Relaxed structures: Pm-3m TbHg(100) on Pnma SrCaGe(100)

10 cells of TbHg(100) on 3 of SrCaGe(100), with [011] along [011]; the film is strained by +2.2% and −3.5% in the plane and +0.9% along its normal. The learned potential PET-MAD placed the film on the substrate, for up to three pairs of terminations. DFT then relaxed up to 6 Å on each side of the interface, with the rest of the substrate held and the rest of the film rigid, and the same atoms of each slab alone.

The interface (36 Ca, 36 Ge, 40 Hg, 36 Sr and 40 Tb atoms), relaxed in r2SCAN+rVV10:
188
Lattice="4.9227 9.1155 0 -9.8453 9.1155 0 0 0 51.2" pbc="T T F"
Sr -3.692 7.435 6.692
Sr 1.231 7.435 6.692
Sr -3.692 16.55 6.692
Ca -3.696 3.66 7.334
Ca 1.227 3.66 7.334
Ca -3.696 12.776 7.334
Ge -1.232 5.596 7.917
Ge -6.154 14.712 7.917
Ge -1.232 14.712 7.917
Ge -8.615 10.079 8.532
Ge -3.692 10.079 8.532
Ge 1.231 10.079 8.532
Ca -6.151 8.568 9.097
Ca -1.228 8.568 9.097
Ca 3.695 8.568 9.097
Sr -1.229 2.925 10.052
Sr -6.152 12.04 10.052
Sr -1.229 12.04 10.052
Sr -3.691 6.218 10.435
Sr 1.231 6.218 10.435
Sr -3.691 15.334 10.435
Ca -8.615 9.789 11.515
Ca -3.692 9.789 11.515
Ca 1.23 9.789 11.515
Ge -6.153 8.149 12.14
Ge -1.231 8.149 12.14
Ge 3.692 8.149 12.14
Ge -3.692 3.591 12.413
Ge 1.231 3.591 12.413
Ge -3.692 12.706 12.413
Ca -1.231 5.234 13.104
Ca -6.153 14.35 13.104
Ca -1.231 14.35 13.104
Sr -1.231 1.632 14.124
Sr -6.153 10.747 14.124
Sr -1.231 10.747 14.124
Sr -3.692 7.484 14.473
Sr 1.231 7.484 14.473
Sr -3.692 16.599 14.473
Ca -3.692 3.881 15.494
Ca 1.231 3.881 15.494
Ca -3.692 12.997 15.494
Ge -1.231 5.525 16.185
Ge -6.153 14.64 16.185
Ge -1.231 14.64 16.185
Ge -8.615 10.082 16.457
Ge -3.692 10.082 16.457
Ge 1.231 10.082 16.457
Ca -6.153 8.439 17.148
Ca -1.231 8.439 17.148
Ca 3.692 8.439 17.148
Sr -1.231 2.926 18.169
Sr -6.153 12.042 18.169
Sr -1.231 12.042 18.169
Sr -3.692 6.189 18.517
Sr 1.231 6.189 18.517
Sr -3.692 15.305 18.517
Ca -8.615 9.792 19.538
Ca -3.692 9.792 19.538
Ca 1.231 9.792 19.538
Ge -6.153 8.149 20.229
Ge -1.231 8.149 20.229
Ge 3.692 8.149 20.229
Ge -3.692 3.591 20.502
Ge 1.231 3.591 20.502
Ge -3.692 12.706 20.502
Ca -1.231 5.234 21.193
Ca -6.153 14.35 21.193
Ca -1.231 14.35 21.193
Sr -1.231 1.632 22.213
Sr -6.153 10.747 22.213
Sr -1.231 10.747 22.213
Sr -3.692 7.484 22.562
Sr 1.231 7.484 22.562
Sr -3.692 16.599 22.562
Ca -3.692 3.881 23.582
Ca 1.231 3.881 23.582
Ca -3.692 12.997 23.582
Ge -1.231 5.525 24.274
Ge -6.153 14.64 24.274
Ge -1.231 14.64 24.274
Ge -8.615 10.082 24.546
Ge -3.692 10.082 24.546
Ge 1.231 10.082 24.546
Ca -6.157 8.442 25.23
Ca 3.648 8.424 25.247
Ca -1.186 8.411 25.251
Sr -1.194 11.986 26.142
Sr -1.303 2.926 26.17
Sr -6.133 12.049 26.184
Sr -3.642 6.21 26.522
Sr -3.746 15.326 26.527
Sr 1.212 6.093 26.887
Ca -3.684 9.736 27.577
Ca -8.628 9.823 27.62
Ca 1.206 9.625 27.784
Ge 3.797 8.078 28.319
Ge -6.147 8.217 28.301
Ge -3.767 3.557 28.392
Ge -1.322 8.127 28.361
Ge -3.602 12.705 28.449
Ge 1.218 3.551 28.753
Ca -1.181 14.444 28.915
Ca -1.603 5.339 29.398
Ca -5.885 14.335 29.391
Sr -1.383 1.918 29.81
Sr -1.288 10.938 29.924
Sr -6.042 10.977 29.906
Tb -8.206 7.762 30.5
Tb 2.659 7.782 31.058
Tb -4.491 7.951 31.068
Tb 1.053 4.835 31.439
Tb -1.009 8.033 31.42
Tb -2.999 13.289 31.549
Tb -4.265 4.271 31.576
Hg 1.244 10.188 31.937
Tb -8.787 10.752 32.092
Hg -5.033 15.37 32.561
Hg -3.441 10.363 32.688
Hg -6.245 6.277 32.914
Tb -5.783 12.562 32.872
Hg -6.435 9.384 32.987
Tb -1.664 3.218 33.113
Hg -2.783 6.34 33.251
Hg 3.954 9.035 33.476
Hg -0.749 11.454 33.569
Hg 0.727 7.415 33.708
Hg 1.377 3.913 34.17
Tb -3.507 16.529 34.961
Tb -1.787 9.02 35.211
Tb -2.917 12.874 35.164
Tb -4.305 4.419 35.315
Tb 3.015 6.183 35.29
Tb -5.009 7.928 35.279
Tb 1.64 9.904 35.313
Tb -0.825 5.467 35.494
Tb 0.218 1.636 35.645
Tb -6.107 11.386 35.562
Hg -1.968 3.027 37.212
Hg 1.478 3.939 37.212
Hg -2.953 6.674 37.212
Hg 0.493 7.585 37.212
Hg 3.939 8.497 37.212
Hg -7.383 9.408 37.212
Hg -3.937 10.32 37.212
Hg -0.491 11.231 37.212
Hg -4.922 13.966 37.212
Hg -1.476 14.878 37.212
Tb 0.247 1.66 39.076
Tb -4.183 4.395 39.076
Tb -0.737 5.306 39.076
Tb 2.708 6.218 39.076
Tb -5.168 8.041 39.076
Tb -1.722 8.953 39.076
Tb 1.724 9.864 39.076
Tb -6.152 11.687 39.076
Tb -2.706 12.599 39.076
Tb -3.691 16.245 39.076
Hg -1.965 3.033 40.949
Hg 1.481 3.944 40.949
Hg -2.949 6.679 40.949
Hg 0.497 7.59 40.949
Hg 3.942 8.502 40.949
Hg -7.38 9.414 40.949
Hg -3.934 10.325 40.949
Hg -0.488 11.237 40.949
Hg -4.918 13.971 40.949
Hg -1.472 14.883 40.949
Tb 0.246 1.655 42.83
Tb -4.185 4.389 42.83
Tb -0.739 5.301 42.83
Tb 2.707 6.213 42.83
Tb -5.17 8.036 42.83
Tb -1.724 8.947 42.83
Tb 1.722 9.859 42.83
Tb -6.154 11.682 42.83
Tb -2.708 12.594 42.83
Tb -3.693 16.24 42.83
Hg -1.972 3.021 44.503
Hg 1.474 3.933 44.503
Hg -2.956 6.667 44.503
Hg 0.49 7.579 44.503
Hg 3.935 8.49 44.503
Hg -7.387 9.402 44.503
Hg -3.941 10.313 44.503
Hg -0.495 11.225 44.503
Hg -4.925 13.96 44.503
Hg -1.48 14.871 44.503

The strained slab of Pm-3m TbHg(100) alone (40 Hg and 40 Tb atoms), relaxed in r2SCAN+rVV10:
80
Lattice="4.9227 9.1155 0 -9.8453 9.1155 0 0 0 25.92" pbc="T T F"
Tb 0.207 1.645 6.667
Tb -4.22 4.38 6.669
Tb -0.776 5.292 6.667
Tb 2.669 6.205 6.667
Tb -5.205 8.024 6.666
Tb -1.756 8.937 6.666
Tb 1.687 9.849 6.668
Tb -6.19 11.674 6.667
Tb -2.741 12.586 6.667
Tb -3.729 16.23 6.667
Hg -2.006 3.013 8.285
Hg 1.44 3.924 8.28
Hg -2.99 6.66 8.283
Hg 0.456 7.57 8.286
Hg 3.902 8.481 8.284
Hg -7.42 9.394 8.277
Hg -3.974 10.305 8.274
Hg -0.529 11.216 8.285
Hg -4.96 13.951 8.28
Hg -1.514 14.864 8.285
Tb 0.211 1.645 10.255
Tb -4.222 4.381 10.255
Tb -0.775 5.291 10.255
Tb 2.672 6.201 10.255
Tb -5.205 8.028 10.254
Tb -1.761 8.938 10.255
Tb 1.687 9.849 10.255
Tb -6.189 11.671 10.254
Tb -2.745 12.583 10.254
Tb -3.728 16.23 10.255
Hg -2.006 3.012 12.068
Hg 1.44 3.924 12.068
Hg -2.99 6.658 12.068
Hg 0.455 7.57 12.068
Hg 3.901 8.482 12.068
Hg -7.421 9.393 12.068
Hg -3.975 10.305 12.068
Hg -0.529 11.216 12.068
Hg -4.96 13.951 12.068
Hg -1.514 14.862 12.068
Tb 0.209 1.645 13.933
Tb -4.221 4.38 13.933
Tb -0.775 5.291 13.933
Tb 2.671 6.203 13.933
Tb -5.206 8.026 13.933
Tb -1.76 8.937 13.933
Tb 1.686 9.849 13.933
Tb -6.19 11.672 13.933
Tb -2.744 12.583 13.933
Tb -3.729 16.23 13.933
Hg -2.002 3.017 15.806
Hg 1.443 3.929 15.806
Hg -2.987 6.664 15.806
Hg 0.459 7.575 15.806
Hg 3.905 8.487 15.806
Hg -7.417 9.398 15.806
Hg -3.972 10.31 15.806
Hg -0.526 11.221 15.806
Hg -4.956 13.956 15.806
Hg -1.51 14.868 15.806
Tb 0.208 1.64 17.687
Tb -4.223 4.374 17.687
Tb -0.777 5.286 17.687
Tb 2.669 6.197 17.687
Tb -5.207 8.02 17.687
Tb -1.761 8.932 17.687
Tb 1.684 9.843 17.687
Tb -6.192 11.667 17.687
Tb -2.746 12.578 17.687
Tb -3.731 16.224 17.687
Hg -2.009 3.006 19.36
Hg 1.436 3.917 19.36
Hg -2.994 6.652 19.36
Hg 0.452 7.564 19.36
Hg 3.898 8.475 19.36
Hg -7.425 9.387 19.36
Hg -3.979 10.298 19.36
Hg -0.533 11.21 19.36
Hg -4.963 13.944 19.36
Hg -1.517 14.856 19.36

The interface (36 Ca, 36 Ge, 40 Hg, 36 Sr and 40 Tb atoms), relaxed in r2SCAN+rVV10:
188
Lattice="4.9227 9.1155 0 -9.8453 9.1155 0 0 0 51.2" pbc="T T F"
Sr -3.692 7.435 6.607
Sr 1.231 7.435 6.607
Sr -3.692 16.55 6.607
Ca -3.696 3.66 7.249
Ca 1.227 3.66 7.249
Ca -3.696 12.776 7.249
Ge -1.232 5.596 7.832
Ge -6.154 14.712 7.832
Ge -1.232 14.712 7.832
Ge -8.615 10.079 8.447
Ge -3.692 10.079 8.447
Ge 1.231 10.079 8.447
Ca -6.151 8.568 9.012
Ca -1.228 8.568 9.012
Ca 3.695 8.568 9.012
Sr -1.229 2.925 9.967
Sr -6.152 12.04 9.967
Sr -1.229 12.04 9.967
Sr -3.691 6.218 10.35
Sr 1.231 6.218 10.35
Sr -3.691 15.334 10.35
Ca -8.615 9.789 11.43
Ca -3.692 9.789 11.43
Ca 1.23 9.789 11.43
Ge -6.153 8.149 12.055
Ge -1.231 8.149 12.055
Ge 3.692 8.149 12.055
Ge -3.692 3.591 12.328
Ge 1.231 3.591 12.328
Ge -3.692 12.706 12.328
Ca -1.231 5.234 13.019
Ca -6.153 14.35 13.019
Ca -1.231 14.35 13.019
Sr -1.231 1.632 14.039
Sr -6.153 10.747 14.039
Sr -1.231 10.747 14.039
Sr -3.692 7.484 14.388
Sr 1.231 7.484 14.388
Sr -3.692 16.599 14.388
Ca -3.692 3.881 15.409
Ca 1.231 3.881 15.409
Ca -3.692 12.997 15.409
Ge -1.231 5.525 16.1
Ge -6.153 14.64 16.1
Ge -1.231 14.64 16.1
Ge -8.615 10.082 16.372
Ge -3.692 10.082 16.372
Ge 1.231 10.082 16.372
Ca -6.153 8.439 17.063
Ca -1.231 8.439 17.063
Ca 3.692 8.439 17.063
Sr -1.231 2.926 18.084
Sr -6.153 12.042 18.084
Sr -1.231 12.042 18.084
Sr -3.692 6.189 18.432
Sr 1.231 6.189 18.432
Sr -3.692 15.305 18.432
Ca -8.615 9.792 19.453
Ca -3.692 9.792 19.453
Ca 1.231 9.792 19.453
Ge -6.153 8.149 20.144
Ge -1.231 8.149 20.144
Ge 3.692 8.149 20.144
Ge -3.692 3.591 20.417
Ge 1.231 3.591 20.417
Ge -3.692 12.706 20.417
Ca -1.231 5.234 21.108
Ca -6.153 14.35 21.108
Ca -1.231 14.35 21.108
Sr -1.231 1.632 22.129
Sr -6.153 10.747 22.129
Sr -1.231 10.747 22.129
Sr -3.692 7.484 22.477
Sr 1.231 7.484 22.477
Sr -3.692 16.599 22.477
Ca -3.692 3.881 23.498
Ca 1.231 3.881 23.498
Ca -3.692 12.997 23.498
Ge -1.231 5.525 24.189
Ge -6.153 14.64 24.189
Ge -1.231 14.64 24.189
Ge -8.615 10.082 24.461
Ge -3.692 10.082 24.461
Ge 1.231 10.082 24.461
Ca -6.173 8.389 25.149
Ca -1.231 8.425 25.069
Ca 3.699 8.409 25.166
Sr -1.232 2.942 26.085
Sr -6.172 12.034 26.179
Sr -1.244 12.025 26.164
Sr -3.633 6.157 26.616
Sr -3.768 15.222 26.645
Sr 1.183 6.115 26.677
Ca -3.706 9.636 27.509
Ca 1.198 9.613 27.544
Ca -8.6 9.61 27.599
Ge -1.265 8.166 27.991
Ge -6.162 8.016 28.131
Ge 3.72 8.03 28.177
Ge -3.771 3.517 28.364
Ge 1.257 3.472 28.493
Ge -3.774 12.593 28.517
Ca -1.301 14.424 29.348
Sr -1.348 1.946 29.561
Ca -6.234 14.382 29.656
Ca -1.216 5.909 29.811
Sr -6.021 10.645 29.927
Sr -1.309 10.821 29.915
Hg -5.197 17.102 30.854
Hg -3.467 4.085 31.049
Hg 1.304 3.038 31.218
Hg -6.632 7.788 31.27
Hg -4.061 12.518 31.487
Hg -3.386 8.715 31.558
Hg 1.097 5.981 31.908
Hg 0.485 9.419 32.119
Hg -1.269 13.317 32.176
Hg 3.3 10.56 32.415
Tb -3.511 15.114 33.089
Tb -8.733 9.583 33.197
Tb -4.592 6.396 33.31
Tb 2.792 7.835 33.418
Tb -6.598 13.276 33.429
Tb -1.17 7.384 33.502
Tb -0.424 3.907 33.577
Tb -5.455 9.903 33.616
Tb -2.29 10.903 33.584
Tb 1.075 11.96 33.78
Hg -6.896 7.719 35.321
Hg -1.18 13.43 35.282
Hg -1.416 1.361 35.428
Hg -2.49 5.15 35.432
Hg 1.059 5.995 35.367
Hg -3.391 8.58 35.433
Hg -4.361 12.403 35.447
Hg 0.064 9.537 35.451
Hg -7.881 11.431 35.509
Hg -5.272 15.91 35.501
Tb -0.213 3.677 37.225
Tb -4.644 6.411 37.225
Tb -1.198 7.323 37.225
Tb 2.248 8.234 37.225
Tb -9.074 9.146 37.225
Tb -5.628 10.057 37.225
Tb -2.182 10.969 37.225
Tb 1.263 11.881 37.225
Tb -6.613 13.704 37.225
Tb -3.167 14.615 37.225
Hg -1.444 1.398 39.089
Hg -2.428 5.044 39.089
Hg 1.017 5.955 39.089
Hg -6.859 7.779 39.089
Hg -3.413 8.69 39.089
Hg 0.033 9.602 39.089
Hg -7.843 11.425 39.089
Hg -4.397 12.336 39.089
Hg -0.952 13.248 39.089
Hg -5.382 15.983 39.089
Tb -0.215 3.674 40.911
Tb -4.645 6.409 40.911
Tb -1.199 7.32 40.911
Tb 2.247 8.232 40.911
Tb -9.075 9.143 40.911
Tb -5.63 10.055 40.911
Tb -2.184 10.966 40.911
Tb 1.262 11.878 40.911
Tb -6.614 13.701 40.911
Tb -3.168 14.613 40.911
Hg -1.445 1.4 42.892
Hg -2.43 5.046 42.892
Hg 1.016 5.958 42.892
Hg -6.86 7.781 42.892
Hg -3.414 8.692 42.892
Hg 0.031 9.604 42.892
Hg -7.845 11.427 42.892
Hg -4.399 12.338 42.892
Hg -0.953 13.25 42.892
Hg -5.383 15.985 42.892
Tb -0.214 3.674 44.588
Tb -4.645 6.408 44.588
Tb -1.199 7.32 44.588
Tb 2.247 8.232 44.588
Tb -9.075 9.143 44.588
Tb -5.629 10.055 44.588
Tb -2.183 10.966 44.588
Tb 1.262 11.878 44.588
Tb -6.614 13.701 44.588
Tb -3.168 14.612 44.588

The strained slab of Pm-3m TbHg(100) alone (40 Hg and 40 Tb atoms), relaxed in r2SCAN+rVV10:
80
Lattice="4.9227 9.1155 0 -9.8453 9.1155 0 0 0 25.92" pbc="T T F"
Hg -1.458 1.357 6.539
Hg -2.444 5.019 6.54
Hg 0.996 5.925 6.54
Hg -6.879 7.739 6.542
Hg -3.422 8.652 6.54
Hg 0.018 9.559 6.54
Hg -7.863 11.387 6.537
Hg -4.409 12.307 6.539
Hg -0.973 13.22 6.54
Hg -5.394 15.95 6.542
Tb -5.641 10.024 8.25
Tb 1.248 11.847 8.248
Tb -0.231 3.641 8.255
Tb -4.66 6.379 8.259
Tb -1.213 7.288 8.265
Tb 2.235 8.198 8.259
Tb -9.087 9.113 8.261
Tb -2.195 10.935 8.255
Tb -6.631 13.667 8.252
Tb -3.185 14.581 8.265
Hg -1.461 1.368 10.146
Hg -2.445 5.01 10.148
Hg 1.004 5.922 10.148
Hg -6.871 7.751 10.149
Hg -3.43 8.662 10.148
Hg 0.021 9.575 10.148
Hg -7.856 11.396 10.146
Hg -4.415 12.303 10.147
Hg -0.964 13.215 10.147
Hg -5.399 15.95 10.149
Tb -0.228 3.645 11.994
Tb -4.658 6.38 11.994
Tb -1.213 7.291 11.994
Tb 2.233 8.203 11.994
Tb -9.089 9.114 11.994
Tb -5.643 10.026 11.994
Tb -2.197 10.937 11.994
Tb 1.249 11.849 11.994
Tb -6.628 13.672 11.994
Tb -3.182 14.584 11.994
Hg -1.459 1.366 13.858
Hg -2.443 5.012 13.858
Hg 1.003 5.924 13.858
Hg -6.874 7.747 13.858
Hg -3.428 8.659 13.858
Hg 0.018 9.57 13.858
Hg -7.858 11.393 13.858
Hg -4.412 12.305 13.858
Hg -0.966 13.216 13.858
Hg -5.397 15.951 13.858
Tb -0.229 3.642 15.68
Tb -4.66 6.377 15.68
Tb -1.214 7.289 15.68
Tb 2.232 8.2 15.68
Tb -9.09 9.112 15.68
Tb -5.644 10.023 15.68
Tb -2.198 10.935 15.68
Tb 1.247 11.846 15.68
Tb -6.629 13.669 15.68
Tb -3.183 14.581 15.68
Hg -1.46 1.368 17.66
Hg -2.445 5.014 17.66
Hg 1.001 5.926 17.66
Hg -6.875 7.749 17.66
Hg -3.429 8.661 17.66
Hg 0.017 9.572 17.66
Hg -7.86 11.395 17.66
Hg -4.414 12.307 17.66
Hg -0.968 13.218 17.66
Hg -5.398 15.953 17.66
Tb -0.229 3.642 19.357
Tb -4.659 6.377 19.357
Tb -1.214 7.288 19.357
Tb 2.232 8.2 19.357
Tb -9.09 9.111 19.357
Tb -5.644 10.023 19.357
Tb -2.198 10.935 19.357
Tb 1.248 11.846 19.357
Tb -6.629 13.669 19.357
Tb -3.183 14.581 19.357
